Cubic LiTeF6 from first principles

This crystal was modelled from AgTeF6 (Fm-3m; itself a constructed crystal) by replacing Ag by Li.

We optimised the atoms and lattice with plane-wave r2SCAN in our DFT code, keeping the symmetry. For comparison we relaxed it with PBEsol (our DFT code), the machine-learned potential SevenNet-0 and optB88-vdW (Quantum ESPRESSO).

Computing times, on virtual CPUs of a shared AMD EPYC server
Method | k-points | One run
r2SCAN (our DFT code) | 7×7×7 | 16 s on 1 CPU
r2SCAN (VASP) | 7×7×7 | not given
PBEsol (our DFT code) | 7×7×7 | 10 s on 1 CPU
optB88-vdW (Quantum ESPRESSO) | 7×7×7 | not given
r2SCAN+D3(BJ) (GPAW) | 7×7×7 | not given
r2SCAN-L (VASP) | 7×7×7 | not given
HSE06 (our DFT code) | 6×6×6 | 38 s on 2 CPUs
HSEsol (our DFT code) | 6×6×6 | 41 s on 2 CPUs
SevenNet-0 | n/a | under 1 s on 1 CPU
One run is the wall time to compute the 8-atom cell from scratch, at fixed geometry with those k-points, plus any analysis of its bands, orbitals and charges, which differs between methods.

The density of states is a broadened average over interpolated bands, and can be 20% or more from the value at the Fermi level itself.

Property | Method and value
Formation energy (eV/atom) | r2SCAN gives −2.319, PBEsol gives −2.211, SevenNet-0 gives −2.231
Volume per atom (Å³) | r2SCAN gives 15.63, PBEsol gives 15.99, SevenNet-0 gives 16.64, optB88-vdW gives 16.44
Bulk modulus (GPa) | PBEsol gives 29, SevenNet-0 gives 34
Density of states at E_F (states/eV per atom) | r2SCAN gives 0.44, PBEsol gives 0.44, optB88-vdW gives 0.45
Shear modulus (GPa) | PBEsol gives 13, SevenNet-0 gives 17
Debye temperature from elasticity (K) | PBEsol gives 265, SevenNet-0 gives 307
Highest phonon at Γ (cm⁻¹) | PBEsol gives 582, SevenNet-0 gives 527

It has no band gap in r2SCAN, and the states at the Fermi level are mainly F p and Te s. It has none in HSE06 or HSEsol either.

At 0 K, PBEsol finds it unstable, with imaginary vibration at the zone centre (down to 29i cm⁻¹).

data_LiTeF6
_symmetry_space_group_name_H-M 'Fm-3m'
_symmetry_Int_Tables_number 225
_cell_length_a 7.938
_cell_length_b 7.938
_cell_length_c 7.938
_cell_angle_alpha 90
_cell_angle_beta 90
_cell_angle_gamma 90
loop_
_atom_site_label
_atom_site_fract_x
_atom_site_fract_y
_atom_site_fract_z
F1 0 0 0.2539
Li1 0 0 0
Te1 0 0 0.5